Relaxed structures from a DFT study of an O vacancy near the interface of amorphous HfO2 on amorphous InGaZnO4

They can include metastable forms and reference structures, such as a clean host or a free molecule. Learned potentials proposed many of the starting structures, and made any amorphous part.

A periodic cell (Ga40Hf80In40O319Zn40, charge +2), relaxed in HSE06:
519
Lattice="11 11 0 -11 11 0 0 0 26.3517" pbc="T T T"
O -3.118 12.118 0.058
O 7.93 12.122 0.057
O -4.971 8.544 0.157
O 6.039 8.464 0.15
In 1.702 9.331 0.263
In -9.376 9.422 0.341
O 4.393 5.719 0.418
O 5.139 11.149 0.479
O -5.968 11.243 0.516
O 4.308 16.882 0.46
Ga 0.834 4.353 0.718
O 3.421 8.299 0.67
O -7.623 8.423 0.703
Ga 0.877 15.419 0.745
O -0.641 5.598 0.817
In -1.472 13.242 0.843
In -1.354 2.082 0.932
Zn 5.191 13.092 0.942
Zn -5.805 13.14 1.014
O -0.583 16.77 0.956
O 0.232 7.95 1.172
O 0.01 19.166 1.213
O 7.768 9.802 1.447
O -3.23 9.862 1.487
Zn -4.073 7.537 1.599
O -3.811 5.472 1.654
Zn 6.939 7.605 1.673
O -3.86 16.521 1.746
In 4.76 9.631 1.802
In -6.226 9.682 1.823
In -1.247 9.501 1.876
Zn 7.269 11.64 1.949
In 1.864 12.04 1.9
In -9.008 12.108 1.903
O 0.737 2.83 2
O 1.821 5.399 1.993
O 0.783 10.277 1.966
Zn -3.705 11.688 1.978
O 0.809 13.919 2.034
In 3.645 6.621 2.121
O -10.227 10.428 2.07
O 3.587 13.183 2.132
O 1.781 16.455 2.066
In -1.302 20.663 2.095
Ga -1.991 5.564 2.17
Ga -2.029 16.629 2.216
O -2.241 7.498 2.29
O -7.34 13.274 2.314
O -4.419 13.566 2.321
In 3.588 17.698 2.251
O 6.491 13.413 2.415
Ga 0.564 17.884 2.503
O -1.788 3.7 2.589
Ga 0.711 6.825 2.573
O -1.757 14.813 2.602
O -2.334 18.487 2.567
O 9.252 11.916 2.744
O -1.783 12.099 2.707
O 5.259 7.834 2.832
O -5.692 7.859 2.805
Zn 2.891 14.835 2.781
Zn 6.202 15.271 2.87
Zn 2.887 3.894 2.963
O 3.252 10.534 2.985
Zn -4.888 15.319 3.002
O -7.777 10.596 3.061
O 1.93 18.959 3.079
O 2.081 7.843 3.229
O 5.918 10.881 3.229
O -5.077 10.957 3.205
O 4.46 15.885 3.335
O 4.418 5.045 3.55
O -0.563 5.961 3.604
Zn 4.482 12.156 3.573
Ga -9.351 9.722 3.735
Zn -2.883 13.564 3.7
O -0.565 17.023 3.731
In 0.004 3.862 3.784
Ga 1.768 9.652 3.757
Zn -6.602 12.098 3.785
Zn 8.12 13.476 3.769
In 0.031 14.973 3.778
O -0.799 9.374 3.986
O -0.872 20.408 4.144
O 1.236 11.639 4.177
O -3.41 6.121 4.476
In -1.997 7.681 4.489
O -9.817 11.63 4.469
O 1.857 3.973 4.635
In -0.86 11.471 4.556
O 1.949 14.833 4.623
In -2.065 18.672 4.689
In -5.311 7.287 4.769
In 5.604 7.39 4.813
Ga -4.285 10.448 4.766
Ga 6.719 10.508 4.81
In 10.123 11.443 4.816
O 3.568 17.686 4.841
O -4.16 14.393 4.921
O 6.843 14.436 4.918
O 7.152 8.795 5.022
O -3.693 17.184 5.008
O -3.818 8.745 5.056
O 4.086 13.374 5.141
O -0.683 13.648 5.211
O -0.892 2.736 5.279
O -2.981 11.672 5.266
O 8.007 11.791 5.252
O -7.077 13.378 5.441
In 3.845 15.667 5.443
O 3.726 6.728 5.495
In 2.11 12.908 5.53
O 1.739 20.209 5.545
O 1.83 9.262 5.641
In 3.566 4.623 5.663
O -5.729 11.126 5.729
Ga -3.712 4.936 5.83
O 5.391 11.11 5.953
Zn -5.233 13.105 6.045
Zn 5.795 13.106 5.974
Ga 2.826 18.809 6.041
In -8.704 12.214 6.08
Ga -3.841 15.739 6.116
O -5.356 5.679 6.262
O -1.133 7.51 6.395
Ga 2.997 8.104 6.46
O -6.424 8.401 6.557
Zn 0.014 9.113 6.563
O -0.722 10.963 6.582
O -1.224 18.482 6.599
Zn 0.349 19.596 6.824
O 4.878 8.497 6.863
O 9.962 11.006 6.947
Ga -0.401 3.239 6.982
Ga -0.272 14.035 6.975
O -5.495 15.924 6.975
Ga -6.347 10.141 7.139
Ga -2.645 11.83 7.106
Ga 8.25 11.877 7.164
O -2.651 4.879 7.326
O 0.136 15.762 7.297
O 1.291 13.039 7.408
O -2.554 15.659 7.414
O 1.814 18.234 7.429
O 1.042 2.091 7.514
O 0.087 4.934 7.514
Ga 5.498 10.132 7.487
O 3.408 15.387 7.477
Ga -1.322 6.167 7.585
O -8.018 10.835 7.564
O -4.138 12.975 7.589
O 6.76 13.059 7.611
Ga -1.254 16.965 7.607
O 2.99 4.555 7.702
Zn 5.628 6.908 7.713
Zn -5.575 7.002 7.7
O 7.366 10.332 7.88
O 2.167 7.739 8.043
O -1.476 13.121 7.992
Zn 1.819 16.406 8.023
O -1.633 2.313 8.055
Zn 1.685 5.856 8.393
O -3.915 7.309 8.633
O 0.051 9.222 8.576
O -5.302 10.392 8.553
O -2.484 10.723 8.555
O -3.651 18.052 8.59
In -0.368 11.319 8.735
Ga -6.244 15.386 8.737
O 0.554 20.367 8.67
In -0.226 0.708 8.765
Zn 2.239 3.063 8.753
In -3.234 3.491 8.899
O 4.758 10.68 9.016
In -3.06 14.194 8.998
Ga -8.726 10.025 9.106
Zn 2.322 12.82 9.067
O -6.845 13.666 9.142
O 4.68 6.228 9.249
In 7.939 8.901 9.201
In -3.694 9.242 9.185
Zn 5.556 12.408 9.194
Ga 4.202 15.485 9.215
O 4.399 17.439 9.204
Zn -5.46 12.228 9.256
O -0.659 17.444 9.337
O -1.11 6.628 9.39
Ga 1.89 9.131 9.419
O 4.047 13.597 9.53
O 1.662 11.002 9.561
O -7.552 8.896 9.904
O -4.654 15.336 9.893
O 6.083 15.567 9.861
Ga 0.035 19.102 9.938
Ga -0.651 8.331 10.007
O -9.484 11.382 10.098
O 2.424 16.177 10.059
O 3.508 8.694 10.241
O 2.162 5.744 10.315
O 7.005 13.086 10.26
O -3.909 12.723 10.371
O 1.424 2.968 10.517
In -4.76 6.651 10.509
O 9.609 11.615 10.469
In -4.452 17.418 10.505
Ga 3.087 18.031 10.471
Ga 3.524 6.906 10.566
O -1.548 19.774 10.558
O 6.504 8.806 10.718
O -0.861 12.046 10.658
O -1.976 14.822 10.672
O -2.224 3.944 10.763
O -2.063 9.183 10.776
O -6.457 11.52 10.849
Ga -1.245 16.501 10.837
Ga -1.535 5.639 10.898
O 0.958 8.214 10.854
O -4.78 8.817 10.959
Ga 4.893 9.77 10.95
O 1.783 13.319 10.966
Ga -6.37 9.739 11.114
O 1.407 18.756 11.099
In -7.942 12.818 11.251
In -2.659 11.394 11.351
In 7.705 11.576 11.438
O 5.374 11.515 11.484
Zn 0.194 0.256 11.586
Ga 1.666 4.466 11.594
Zn 0.83 11.632 11.586
Zn 6.8 14.506 11.648
Ga 1.835 15.095 11.578
O -2.676 17.349 11.597
O -2.953 6.497 11.665
In 3.825 12.846 11.685
Zn -4.218 14.14 11.709
O -6.529 6.724 11.809
O -0.117 5.132 11.908
O 4.842 6.57 11.871
O 0.14 15.871 11.865
O 3.475 3.841 11.978
O 3.693 14.885 12.052
In -1.312 3.121 12.544
In -1.199 14.006 12.468
O 0.435 10.047 12.639
In -2.124 19.436 12.602
In -2.471 8.434 12.735
O 4.377 9.322 12.728
O -0.009 20.671 12.684
Ga 4.542 5.019 12.805
Ga 1.009 8.329 12.805
O -6.871 9.396 12.831
O -3.035 12.999 12.92
O 7.803 13.12 12.936
Ga 4.45 16.275 12.909
Ga 1.065 19.162 13.01
O -0.196 1.514 13.114
O -3.096 10.424 13.116
O 8.074 10.44 13.095
O -8.441 11.993 13.128
O -4.746 15.365 13.109
O 6.168 15.548 13.146
O 1.966 6.733 13.282
O -0.635 7.503 13.309
O 2.866 11.957 13.294
O -0.049 12.579 13.315
O -0.511 18.178 13.291
O 1.218 3.909 13.488
Zn 5.69 8.224 13.458
O 2.096 17.615 13.49
Zn -5.511 8.358 13.565
O 1.509 14.818 13.564
Zn -3.128 16.721 13.623
Zn -3.331 5.775 13.74
O 7.397 7.59 13.723
O -3.874 7.608 13.926
O -1.638 4.597 13.98
O -1.495 15.471 13.955
Hf 0.208 5.713 14.054
Zn 3.408 10.209 14.114
Zn -7.837 10.372 14.138
Zn -0.525 10.748 14.057
Zn 10.29 10.738 14.082
Hf 0.377 16.495 14.111
Hf 1.5 2.13 14.386
Hf 1.63 13.044 14.475
O 4.262 5.435 14.6
O 1.903 8.825 14.7
Hf -3.488 11.907 14.68
Hf 7.457 11.936 14.695
O 4.286 16.518 14.733
O 1.827 19.811 14.729
Hf 3.006 7.123 15.149
O -5.266 13.24 15.116
O 5.721 13.225 15.145
O 4.787 8.115 15.269
Hf 3.011 18.116 15.309
O -6.299 8.221 15.381
O -1.883 10.892 15.403
Hf -5.304 15.221 15.378
O 8.999 10.892 15.495
O -10.287 11.304 15.477
Hf 5.642 15.2 15.452
O -3.599 16.145 15.548
O 0.808 11.295 15.574
O -3.674 5.155 15.667
O 1.649 5.678 15.705
O -2.421 13.333 15.736
O 8.533 13.365 15.698
O -4.867 10.804 15.761
O 6.13 10.8 15.761
O -8.062 13.607 15.769
O -0.706 16.946 15.845
O 0.188 2.8 15.854
O -0.786 6.016 15.853
O 3.048 13.6 15.873
O 0.311 13.787 15.927
O 1.733 16.568 15.872
O 3.445 10.646 16.039
O -7.653 10.758 16.019
Hf -1.823 4.293 16.178
Hf -1.808 15.274 16.165
Hf -6.43 12.24 16.52
Hf -0.907 1.202 16.602
Hf -0.849 12.192 16.615
Hf 4.577 12.2 16.572
Hf -9.694 9.713 16.724
Hf 1.403 9.675 16.697
Hf -5.126 9.023 16.814
Hf 5.83 9 16.759
O 7.518 8.037 16.93
O -3.444 8.046 16.95
O 2.459 7.807 17.072
O -0.148 8.251 17.125
O 2.385 18.84 17.145
O -0.201 19.23 17.117
O -5.548 15.325 17.324
Hf 1.79 3.332 17.405
Hf 0.625 6.39 17.376
O 5.404 15.313 17.384
Hf 0.598 17.37 17.42
Hf 1.817 14.353 17.458
O -0.112 4.319 17.602
O -0.111 15.308 17.647
O -0.515 10.593 17.849
O 10.525 10.595 17.809
O -5.888 7.408 17.943
O 5.107 7.417 17.938
O -2.682 15.662 17.931
O -2.678 4.642 17.955
O -5.127 12.476 18.047
Hf -1.914 8.766 18.142
O 5.9 12.493 18.07
Hf -1.947 19.762 18.127
Hf -4.244 6.108 18.203
O -7.505 13.299 18.219
Hf -4.244 17.118 18.192
O -1.649 1.983 18.293
O -8.712 10.243 18.336
O 2.305 10.247 18.342
O -1.63 12.986 18.315
O 3.499 13.269 18.291
O 1.054 1.922 18.523
O 2.107 5.138 18.485
O -5.884 9.931 18.524
O 5.121 9.946 18.498
O -3.026 10.39 18.593
O 7.991 10.409 18.571
O 1.061 12.942 18.593
O 2.108 16.144 18.562
Hf -7.442 8.506 19.029
Hf 3.578 8.505 19.015
Hf -5.772 14.219 19.138
O -2.861 7.203 19.219
Hf 5.229 14.22 19.19
O -2.863 18.209 19.21
Hf -1.157 3.795 19.286
O -0.381 6.131 19.281
Hf -1.166 14.795 19.303
O -0.399 17.125 19.312
Hf -1.321 11.43 19.65
Hf 9.686 11.411 19.635
O 1.707 7.778 19.669
Hf 6.331 11.263 19.742
Hf -8.434 11.839 19.655
Hf 2.572 11.848 19.68
O -5.151 16.297 19.722
O 1.689 18.78 19.704
O -5.14 5.3 19.751
Hf -4.673 11.26 19.756
O -0.991 8.916 19.991
O -0.999 19.964 19.959
O -4.159 13.511 20.172
O 6.862 13.546 20.197
Hf 1.401 5.77 20.321
O -6.445 12.284 20.351
O 4.584 12.291 20.387
Hf 1.389 16.778 20.368
O -2.332 4.802 20.53
O -2.366 15.792 20.537
O -7.99 9.942 20.611
O 3.009 9.933 20.618
O -10.455 11.179 20.586
O 0.532 11.179 20.61
O -1.251 2.198 20.713
O 0.452 4.034 20.685
O -6.73 7.615 20.679
O 4.288 7.613 20.665
O 0.434 15.037 20.715
O -1.293 13.217 20.776
O -6.824 14.835 20.775
O 4.18 14.846 20.825
Hf -1.716 6.724 20.898
O -2.878 11.186 20.937
O 8.121 11.185 20.921
Hf -1.726 17.704 20.906
Hf 0.832 9.127 21.018
Hf 0.813 20.135 21.023
O 5.999 9.929 21.43
O -8.729 13.004 21.35
O 2.286 13.008 21.381
O -4.998 9.945 21.458
Hf 4.678 5.726 21.587
Hf 4.665 16.746 21.622
Hf -3.464 3.618 21.745
O 0.194 7.029 21.725
Hf -3.472 14.558 21.737
O 0.172 18.043 21.739
Hf 0.389 2.256 21.864
O -3.05 7.852 21.89
Hf 0.398 13.258 21.873
O -3.075 18.842 21.86
O 2.557 5.931 21.953
O 2.544 16.944 21.993
Hf 4.201 9.241 22.249
O -4.502 5.251 22.326
Hf -6.804 9.26 22.262
Hf -6.881 13.338 22.3
Hf 4.133 13.352 22.341
O -4.482 16.221 22.297
Hf -3.08 9.802 22.405
Hf 7.893 9.79 22.37
O 2.097 8.692 22.597
O -0.903 9.583 22.589
O 2.077 19.72 22.607
O -0.921 20.562 22.555
O 4.063 11.244 22.846
O -6.946 11.268 22.848
O -2.059 5.633 22.85
O -4.852 13.438 22.878
O 6.179 13.474 22.9
O -2.032 16.673 22.852
O -5.911 7.438 23.105
O 5.075 7.383 23.085
O -2.225 2.881 23.177
O 4.145 4.295 23.198
O 4.138 15.309 23.246
O -2.332 13.954 23.297
Hf 1.56 6.959 23.416
Hf 1.542 17.993 23.439
O 0.605 0.846 23.452
O 0.433 3.418 23.519
O 0.62 11.861 23.475
O 0.377 14.42 23.535
Hf -3.744 17.743 23.545
Hf -3.754 6.765 23.572
O -2.473 11.12 24.042
O 8.499 11.142 23.985
O -3.752 8.799 24.128
O 7.159 8.791 24.08
Hf -1.291 4.434 24.295
Hf 10.4 10.414 24.34
O -7.762 13.145 24.309
O 3.223 13.106 24.312
Hf -0.569 10.445 24.367
Hf -1.327 15.484 24.355
O -7.04 9.328 24.502
O 3.987 9.282 24.497
Hf 7.375 13 24.517
O 0.115 6.038 24.564
O -4.877 11.345 24.64
O 6.117 11.371 24.614
Hf -3.74 13.064 24.602
O 0.107 17.074 24.606
O 2.98 6.352 24.696
O 2.968 17.419 24.694
O -5.126 5.943 24.937
O 0.652 8.648 24.906
Hf -6.877 11.281 24.893
Hf 4.114 11.255 24.875
O -5.074 16.893 24.9
O 0.649 19.686 24.945
Hf 1.192 2.074 24.998
Hf 1.199 13.138 25.004
Hf 3.958 4.378 25.15
O -2.492 6.446 25.238
Hf 3.994 15.479 25.204
O -2.473 17.38 25.245
Hf 4.609 7.452 25.287
Hf -6.431 7.522 25.35
O -2.81 3.682 25.453
Hf 7.3 10.03 25.742
O -5.446 14.131 25.714
O -2.767 14.658 25.656
O -1.747 20.225 25.699
Hf -0.807 7.28 25.848
Hf -3.638 10.052 25.774
O 5.523 14.209 25.781
Hf -0.843 18.361 25.839
O -0.183 0.752 25.94
O -0.289 3.311 25.927
O -1.63 9.266 25.88
O -0.201 11.895 25.949
O 2.23 3.715 26.023
O -0.254 14.458 25.962
O 2.261 14.772 26.029
O 2.364 11.356 26.149
Zn -4.15 4.839 26.214
O -8.641 11.436 26.175
Zn -4.193 15.858 26.299
